Relaxed structures from a DFT study of these cases:
- the reaction In(Me2amd)* + F* + H(Me2amd)(g) → In(Me2amd)2* + HF(g) (Me2amd = N,N'-dimethylacetamidinate) at a top In atom (originally bonded to 6 F) on InF3(01-12)
- the reaction In(Me2amd)2* + F* → In vacancy + InF(Me2amd)2(g) (Me2amd = N,N'-dimethylacetamidinate) at a top In atom (originally bonded to 6 F) on InF3(01-12)
- the reaction In* + 3 F* → In vacancy + InF3(g) at a top In atom (originally bonded to 6 F) on InF3(01-12)
- the reaction In* + 3 F* + 2 H(Me2amd)(g) → In vacancy + InF(Me2amd)2(g) + 2 HF(g) (Me2amd = N,N'-dimethylacetamidinate) at a top In atom (originally bonded to 6 F) on InF3(01-12)
- the vacancy left by removing a top In atom (originally bonded to 6 F) and 3 F on InF3(01-12)
- the etch reaction InF3(s) + 2 H(Me2amd)(g) → InF(Me2amd)2(g) + 2 HF(g) (Me2amd = N,N'-dimethylacetamidinate) of bulk InF3 (R-3c)
- a top In atom (originally bonded to 6 F) carrying 1 Me2amd (the surface has 1 F fewer; Me2amd = N,N'-dimethylacetamidinate) on InF3(01-12)
- a top In atom (originally bonded to 6 F) carrying 2 Me2amd (the surface has 2 F fewer; Me2amd = N,N'-dimethylacetamidinate) on InF3(01-12)

They can include metastable forms and reference structures, such as a clean host or a free molecule. Learned potentials proposed many of the starting structures, and made any amorphous part.

A slab (C8F70H18In24N4), relaxed in r2SCAN+rVV10 with the first 24 atoms held:
124
Lattice="11.4597 0 0 5.7299 10.2496 0 0 0 30" pbc="T T F"
F 4.925 1.24 6.003
F 10.655 1.24 6.003
F 7.801 6.435 6
F 13.531 6.436 6
F 10.554 8.828 6.565
F 16.284 8.828 6.565
F 7.689 9.105 6.56
F 13.419 9.105 6.56
F 5.389 3.709 6.727
F 11.118 3.709 6.727
F 2.524 3.971 6.723
F 8.254 3.971 6.723
In 0.406 0.037 7.272
In 6.136 0.037 7.272
F 1.966 1.437 7.312
F 7.696 1.437 7.312
In 3.796 2.465 7.317
In 9.526 2.465 7.317
In 6.662 5.218 7.319
In 12.392 5.218 7.319
F 4.825 6.239 7.313
F 10.555 6.239 7.314
In 9 7.645 7.278
In 14.73 7.645 7.277
F 4.703 0.976 8.477
F 10.513 1.058 8.499
F 7.599 6.684 8.482
F 13.283 6.719 8.46
F 9.615 8.395 9.112
F 15.358 8.379 9.116
F 12.485 9.538 9.096
F 3.733 3.363 9.184
F 9.405 3.353 9.193
F 6.582 4.322 9.198
F 12.363 4.26 9.162
F 6.756 9.657 9.191
F 8.739 0.854 10.516
F 5.822 6.75 10.527
F 11.565 6.733 10.493
F 2.964 0.884 10.63
F 5.979 1.78 10.601
F 14.519 5.877 10.57
F 8.76 5.95 10.753
F 11.667 1.727 10.898
In 6.941 0.002 11.049
In 4.108 2.544 11.061
In 9.779 2.554 11.088
In 6.912 5.094 11.119
In 12.674 5.063 11.062
In 15.489 7.636 11.073
In 9.83 7.686 11.059
In 6.954 10.215 11.258
F 13.622 8.453 11.43
F 10.787 4.31 11.486
F 10.824 9.461 11.494
F 8.012 8.483 11.632
F 16.607 9.296 11.595
F 2.338 3.428 11.673
F 7.99 3.416 11.678
F 5.131 4.203 11.701
F 4.299 6.728 12.931
F 7.142 0.683 13.003
F 4.42 1.718 12.965
F 9.781 1.756 13.024
F 12.975 5.852 12.963
F 10.301 7.301 13.034
F 7.012 5.72 13.085
F 1.6 0.38 13.301
F 11.898 3.431 13.607
F 14.925 9.129 13.62
F 9.121 4.192 14.538
F 12.271 8.589 14.639
F 3.029 3.516 14.704
F 6.133 3.456 14.719
F 6.07 8.583 14.688
F 9.484 10.011 14.743
In 10.414 2.62 14.811
In 12.895 4.846 14.777
In 4.266 7.578 14.807
In 13.607 10.187 14.798
In 4.607 2.043 14.944
F 8.447 6.987 14.932
In 10.319 7.916 14.997
In 7.329 5.195 15.058
F 11.324 0.839 15.286
F 11.376 6.127 15.391
In 7.443 10.055 15.391
F 14.217 6.273 15.492
F 6.191 0.784 15.614
F 5.473 6.096 15.568
F 8.799 1.591 15.65
F 11.73 3.637 16.125
F 14.746 8.934 16.126
N 2.01 1.34 17.038
N 4.188 2.186 16.985
F 7.666 4.961 16.995
H 6.226 2.633 17.138
N 10.026 8.347 17.052
H 5.618 8.631 17.109
N 7.714 8.62 17.054
H 12.097 8.493 17.238
H 11.545 0.563 17.418
C 3.013 2.013 17.582
H 6.343 7.104 17.625
C 8.829 8.204 17.634
C 5.311 2.802 17.699
C 6.45 8.192 17.656
H 5.199 3.886 17.801
C 11.248 8.152 17.832
C 0.813 1.217 17.883
H 11.774 2.18 18.019
H 11.432 7.101 18.082
H 5.45 2.356 18.686
H 6.352 8.526 18.693
H 8.174 6.572 18.798
H 11.236 8.743 18.75
H 1.051 0.799 18.866
C 2.828 2.622 18.952
H 1.846 3.085 19.027
C 8.725 7.503 18.962
H 3.58 3.373 19.162
H 9.696 7.252 19.372
H 2.882 1.852 19.726
H 8.173 8.097 19.692

A slab (C8F70H18In24N4), relaxed in r2SCAN+rVV10 with the first 24 atoms held:
124
Lattice="11.4597 0 0 5.7299 10.2496 0 0 0 30" pbc="T T F"
F 4.925 1.24 6.003
F 10.655 1.24 6.003
F 7.801 6.435 6
F 13.531 6.436 6
F 10.554 8.828 6.565
F 16.284 8.828 6.565
F 7.689 9.105 6.56
F 13.419 9.105 6.56
F 5.389 3.709 6.727
F 11.118 3.709 6.727
F 2.524 3.971 6.723
F 8.254 3.971 6.723
In 0.406 0.037 7.272
In 6.136 0.037 7.272
F 1.966 1.437 7.312
F 7.696 1.437 7.312
In 3.796 2.465 7.317
In 9.526 2.465 7.317
In 6.662 5.218 7.319
In 12.392 5.218 7.319
F 4.825 6.239 7.313
F 10.555 6.239 7.314
In 9 7.645 7.278
In 14.73 7.645 7.277
F 4.697 0.972 8.474
F 10.45 1.009 8.486
F 7.562 6.714 8.466
F 13.305 6.705 8.471
F 9.647 8.328 9.139
F 15.384 8.378 9.11
F 12.478 9.521 9.088
F 3.715 3.372 9.175
F 9.501 3.39 9.176
F 6.64 4.281 9.17
F 12.34 4.318 9.21
F 6.764 9.665 9.183
F 5.855 6.747 10.496
F 3.025 0.851 10.63
F 8.742 0.858 10.577
F 6.005 1.765 10.558
F 8.832 5.877 10.604
F 11.583 6.695 10.602
F 11.747 1.744 10.706
F 14.541 5.896 10.655
In 9.869 2.536 11.03
In 4.138 2.55 11.034
In 12.656 10.222 11.034
In 6.973 5.092 11.068
In 12.715 5.052 11.144
In 9.809 7.621 11.11
In 15.544 7.658 11.07
In 1.255 0 11.248
F 13.652 8.441 11.378
F 8.109 3.441 11.615
F 5.131 4.287 11.55
F 7.988 8.478 11.576
F 10.867 9.33 11.584
F 16.63 9.341 11.609
F 2.351 3.381 11.695
F 10.93 4.17 11.753
F 4.444 1.73 12.9
F 10.124 1.704 12.947
F 7.257 5.981 12.945
F 6.995 0.676 12.976
F 4.501 6.935 12.986
F 10.071 6.864 13.04
F 13.034 5.729 13.091
F 1.407 0.534 13.298
F 6.474 3.486 13.626
F 14.738 9.193 13.585
F 12.212 3.236 14.289
F 8.889 9.004 14.282
F 3.704 4.136 14.487
F 11.988 8.468 14.537
F 9.072 4.087 14.552
In 5 2.536 14.723
In 10.358 2.49 14.802
In 7.194 5.058 14.786
In 15.791 7.892 14.822
In 13.261 10.05 14.774
In 13.255 4.922 15
In 10.157 7.503 15.003
F 5.654 9.464 15.055
F 8.541 1.523 15.178
F 3.368 1.468 15.305
In 1.872 0.007 15.359
F 11.379 5.842 15.425
F 5.795 6.542 15.412
F 14.321 6.643 15.475
F 5.974 0.909 15.613
F 8.497 6.334 15.689
F 6.122 3.791 16.085
F 14.555 9.12 16.142
N 10.679 2.339 16.861
F 13.377 4.306 16.875
H 8.636 2.78 16.967
N 10.112 8.342 16.968
H 12.198 8.264 17.03
N 1.356 1.406 17.061
N 7.841 8.83 17.059
H 5.796 9.214 17.296
H 3.336 0.779 17.458
C 11.818 2.127 17.532
C 9.532 2.93 17.564
C 8.951 8.389 17.631
H 9.658 4.007 17.726
C 11.356 8.109 17.703
C 6.596 8.689 17.811
C 2.578 1.428 17.88
H 2.989 2.441 17.913
H 6.304 7.636 17.9
H 11.451 7.084 18.079
H 9.356 2.44 18.523
H 11.468 8.807 18.537
H 6.66 9.118 18.816
H 2.385 1.084 18.901
C 11.948 2.73 18.91
H 12.897 3.253 18.978
H 11.162 3.444 19.119
C 8.894 7.932 19.067
H 8.088 7.207 19.188
H 9.822 7.473 19.388
H 11.925 1.949 19.675
H 8.67 8.77 19.731

A slab (C8F70H18In24N4), relaxed in r2SCAN+rVV10 with the first 24 atoms held:
124
Lattice="11.4597 0 0 5.7299 10.2496 0 0 0 30" pbc="T T F"
F 4.925 1.24 6.003
F 10.655 1.24 6.003
F 7.801 6.435 6
F 13.531 6.436 6
F 10.554 8.828 6.565
F 16.284 8.828 6.565
F 7.689 9.105 6.56
F 13.419 9.105 6.56
F 5.389 3.709 6.727
F 11.118 3.709 6.727
F 2.524 3.971 6.723
F 8.254 3.971 6.723
In 0.406 0.037 7.272
In 6.136 0.037 7.272
F 1.966 1.437 7.312
F 7.696 1.437 7.312
In 3.796 2.465 7.317
In 9.526 2.465 7.317
In 6.662 5.218 7.319
In 12.392 5.218 7.319
F 4.825 6.239 7.313
F 10.555 6.239 7.314
In 9 7.645 7.278
In 14.73 7.645 7.277
F 4.696 0.972 8.475
F 10.45 1.008 8.485
F 7.559 6.718 8.464
F 13.305 6.705 8.471
F 9.649 8.33 9.137
F 15.382 8.379 9.111
F 12.48 9.521 9.087
F 3.715 3.375 9.173
F 9.502 3.389 9.177
F 6.64 4.287 9.174
F 12.341 4.317 9.209
F 6.764 9.668 9.184
F 5.857 6.75 10.501
F 3.025 0.853 10.634
F 8.743 0.859 10.577
F 6.009 1.768 10.553
F 8.83 5.88 10.601
F 11.586 6.697 10.602
F 11.747 1.745 10.708
F 14.542 5.898 10.654
In 9.869 2.538 11.033
In 4.141 2.551 11.03
In 12.656 10.223 11.033
In 6.973 5.095 11.076
In 12.717 5.051 11.141
In 9.809 7.622 11.107
In 15.545 7.659 11.07
In 1.255 0.001 11.25
F 13.654 8.445 11.387
F 8.112 3.446 11.62
F 5.13 4.289 11.551
F 7.989 8.479 11.576
F 10.866 9.332 11.579
F 16.629 9.343 11.608
F 2.354 3.38 11.694
F 10.931 4.173 11.75
F 4.457 1.737 12.895
F 6.998 0.679 12.973
F 10.124 1.714 12.951
F 7.259 5.985 12.953
F 4.499 6.935 12.987
F 10.061 6.858 13.033
F 13.038 5.719 13.09
F 1.393 0.525 13.306
F 6.479 3.502 13.629
F 14.757 9.207 13.59
F 12.204 3.229 14.303
F 8.9 9.017 14.275
F 3.709 4.143 14.504
F 11.994 8.461 14.483
F 9.074 4.093 14.592
In 5.009 2.54 14.719
In 10.352 2.483 14.815
In 7.197 5.068 14.8
In 15.789 7.888 14.823
In 13.255 10.042 14.769
In 13.252 4.918 15.001
In 10.162 7.508 14.991
F 5.671 9.439 15.091
F 8.526 1.524 15.164
F 3.364 1.482 15.281
In 1.882 0.007 15.364
F 11.377 5.844 15.412
F 5.781 6.534 15.425
F 14.303 6.652 15.468
F 5.966 0.899 15.61
F 8.494 6.366 15.688
F 6.133 3.783 16.09
F 14.549 9.121 16.141
N 10.664 2.299 16.873
F 13.357 4.32 16.884
H 12.263 8.004 16.901
N 10.205 8.377 16.938
H 8.617 2.721 16.972
N 1.365 1.417 17.057
N 7.936 8.864 17.081
H 5.855 8.95 17.256
H 3.375 0.877 17.423
C 11.808 2.103 17.541
C 9.506 2.862 17.581
C 11.477 8.184 17.632
C 9.084 8.521 17.65
H 9.623 3.934 17.772
C 2.593 1.481 17.866
H 2.955 2.511 17.912
C 6.717 8.723 17.877
H 6.601 7.701 18.249
H 11.759 9.072 18.207
H 11.472 7.32 18.303
H 9.327 2.345 18.525
H 6.677 9.415 18.725
H 2.43 1.108 18.883
C 11.927 2.686 18.929
H 12.84 3.272 18.984
C 9.17 8.284 19.136
H 11.099 3.337 19.176
H 9.373 7.229 19.334
H 10.006 8.848 19.549
H 11.982 1.889 19.675
H 8.267 8.568 19.663

A slab (C8F70H18In24N4), relaxed in r2SCAN+rVV10 with the first 24 atoms held:
124
Lattice="11.4597 0 0 5.7299 10.2496 0 0 0 30" pbc="T T F"
F 4.925 1.24 6.003
F 10.655 1.24 6.003
F 7.801 6.435 6
F 13.531 6.436 6
F 10.554 8.828 6.565
F 16.284 8.828 6.565
F 7.689 9.105 6.56
F 13.419 9.105 6.56
F 5.389 3.709 6.727
F 11.118 3.709 6.727
F 2.524 3.971 6.723
F 8.254 3.971 6.723
In 0.406 0.037 7.272
In 6.136 0.037 7.272
F 1.966 1.437 7.312
F 7.696 1.437 7.312
In 3.796 2.465 7.317
In 9.526 2.465 7.317
In 6.662 5.218 7.319
In 12.392 5.218 7.319
F 4.825 6.239 7.313
F 10.555 6.239 7.314
In 9 7.645 7.278
In 14.73 7.645 7.277
F 4.676 0.951 8.465
F 10.531 1.08 8.512
F 7.59 6.693 8.478
F 13.285 6.727 8.462
F 12.477 4.241 9.132
F 9.629 8.374 9.121
F 15.374 8.387 9.109
F 12.467 9.558 9.111
F 3.732 3.327 9.21
F 9.296 3.309 9.181
F 6.542 4.349 9.21
F 6.741 9.656 9.203
F 11.592 6.754 10.466
F 8.737 0.81 10.563
F 5.933 1.76 10.606
F 14.565 5.862 10.558
F 5.832 6.776 10.572
F 2.955 0.863 10.716
F 8.736 5.943 10.747
F 11.674 1.695 10.932
In 12.697 5.088 11.033
In 4.079 2.549 11.108
In 9.785 2.52 11.053
In 6.897 5.096 11.136
In 9.838 7.649 11.064
In 15.478 7.648 11.065
In 12.639 10.243 11.077
F 10.791 4.31 11.165
In 6.937 10.174 11.286
F 13.59 8.427 11.378
F 8.017 8.453 11.597
F 16.561 9.311 11.643
F 10.825 9.4 11.587
F 2.288 3.428 11.716
F 8.023 3.442 11.664
F 5.12 4.212 11.728
F 13.102 5.854 12.936
F 7.106 0.82 12.968
F 4.402 1.768 13.014
F 4.314 6.87 12.977
F 10.342 7.061 13.001
F 9.834 1.941 13.068
F 7 5.699 13.13
F 1.444 0.229 13.377
F 11.285 4.047 13.521
F 14.628 9.191 13.624
F 7.72 3.2 14.442
F 8.167 7.9 14.424
F 2.494 3.167 14.614
F 11.944 8.905 14.589
In 9.769 3.251 14.701
In 12.782 4.824 14.727
In 7.7 0.14 14.826
In 15.448 7.702 14.834
In 10.198 7.792 14.92
F 9.48 10.134 14.884
In 4.269 1.989 15.034
F 5.17 3.867 14.975
F 9.113 5.263 15.017
In 6.918 5.048 15.085
F 5.428 9.207 15.095
In 7.445 9.662 15.377
F 14.319 6.047 15.463
F 11.615 6.327 15.468
F 5.587 6.601 15.509
F 9.17 1.428 15.616
F 6.165 1.206 15.679
F 11.394 3.644 15.98
F 14.283 8.909 16.137
H 10.95 0.441 16.685
N 1.482 1.096 16.772
N 3.615 2.022 17.043
F 7.212 4.822 17.034
N 9.908 8.07 16.998
N 7.605 8.312 17.146
H 11.969 8.386 17.131
C 11.6 0.989 17.358
H 5.565 2.671 17.436
H 5.532 8.427 17.375
C 2.37 1.81 17.459
H 11.148 1.969 17.506
C 8.75 7.896 17.652
C 11.164 7.987 17.746
C 4.583 2.715 17.899
H 6.23 6.905 17.933
C 6.386 7.986 17.882
H 4.342 3.776 18.03
H 11.442 6.961 18.006
H 11.613 0.465 18.319
H 12.525 3.073 18.57
H 11.113 8.588 18.658
C 1.922 2.425 18.761
H 4.664 2.24 18.88
H 8.094 6.315 18.883
H 6.406 8.388 18.901
C 8.743 7.189 18.98
H 2.7 3.011 19.233
H 9.731 6.853 19.272
H 1.586 1.656 19.459
H 8.335 7.822 19.77

A slab (C8F70H18In24N4), relaxed in r2SCAN+rVV10 with the first 24 atoms held:
124
Lattice="11.4597 0 0 5.7299 10.2496 0 0 0 30" pbc="T T F"
F 4.925 1.24 6.003
F 10.655 1.24 6.003
F 7.801 6.435 6
F 13.531 6.436 6
F 10.554 8.828 6.565
F 16.284 8.828 6.565
F 7.689 9.105 6.56
F 13.419 9.105 6.56
F 5.389 3.709 6.727
F 11.118 3.709 6.727
F 2.524 3.971 6.723
F 8.254 3.971 6.723
In 0.406 0.037 7.272
In 6.136 0.037 7.272
F 1.966 1.437 7.312
F 7.696 1.437 7.312
In 3.796 2.465 7.317
In 9.526 2.465 7.317
In 6.662 5.218 7.319
In 12.392 5.218 7.319
F 4.825 6.239 7.313
F 10.555 6.239 7.314
In 9 7.645 7.278
In 14.73 7.645 7.277
F 4.698 0.99 8.482
F 10.493 1.031 8.486
F 7.527 6.747 8.458
F 13.315 6.703 8.472
F 9.655 8.391 9.075
F 15.379 8.381 9.112
F 12.534 9.575 9.098
F 3.793 3.44 9.16
F 9.502 3.376 9.18
F 12.379 4.318 9.205
F 6.544 4.407 9.249
F 6.726 9.605 9.173
F 2.919 0.917 10.521
F 8.753 0.882 10.479
F 6.034 1.856 10.505
F 8.901 5.944 10.518
F 11.677 6.785 10.581
F 14.56 5.904 10.672
F 5.839 6.752 10.668
F 11.728 1.746 10.783
In 4.141 2.506 10.96
In 9.88 7.697 11.027
In 6.942 0.057 11.067
In 9.846 2.538 11.078
In 12.708 5.065 11.142
In 7.072 5.182 11.127
In 15.494 7.703 11.071
F 10.754 9.567 11.244
In 6.948 10.205 11.211
F 8.045 3.434 11.53
F 8.028 8.471 11.528
F 13.691 8.582 11.556
F 16.549 9.395 11.618
F 2.444 3.442 11.663
F 10.884 4.24 11.651
F 5.305 4.154 11.968
F 7.317 0.98 12.881
F 4.534 1.813 12.864
F 9.934 1.827 13.023
F 7.607 5.857 13.005
F 4.226 7.079 13.017
F 10.147 7.054 12.961
F 12.935 5.71 13.088
F 1.483 0.388 13.22
F 11.751 9.13 13.543
In 5.212 3.373 14.08
F 7.246 3.411 14.063
F 12.025 3.267 14.265
F 6.445 8.057 14.289
F 3.274 3.674 14.502
F 14.21 8.972 14.7
In 7.054 0.218 14.802
F 5.631 5.3 14.817
In 10.566 7.969 14.784
F 9.166 9.503 14.775
In 4.474 7.808 14.933
F 16.542 10.24 14.886
In 10.402 2.15 15.003
F 9.598 4.11 15.027
In 13.076 4.902 15.025
In 7.824 5.222 15.005
In 7.141 9.84 15.247
F 5.685 1.721 15.292
F 14.557 6.312 15.368
F 8.918 6.923 15.439
F 11.671 6.41 15.47
F 8.488 1.409 15.627
H 3.671 1.302 15.874
F 11.66 9.242 16.105
N 1.684 1.351 16.476
C 3.105 1.564 16.759
F 13.064 4.377 16.929
F 7.444 4.988 16.928
N 11.01 2.067 17.018
H 3.292 2.614 16.994
N 4.825 7.989 17.002
N 7.077 8.559 17.044
H 14.208 8.022 17.233
H 9.122 8.98 17.186
C 12.269 1.849 17.356
H 9.129 2.842 17.506
H 3.487 0.945 17.579
C 6.02 7.997 17.603
C 15.082 7.682 17.786
C 8.347 8.476 17.761
H 8.663 7.44 17.911
C 10.071 2.61 17.996
H 14.949 6.612 17.965
H 10.452 3.536 18.435
H 15.095 8.215 18.739
H 8.298 8.974 18.735
H 9.863 1.895 18.798
C 1.226 2.16 18.765
H 6.927 6.537 18.818
H 12.633 3.235 18.933
C 6.183 7.327 18.94
H 2.234 1.823 18.979
H 5.263 6.871 19.287
H 11.996 1.672 19.456
H 6.548 8.022 19.698
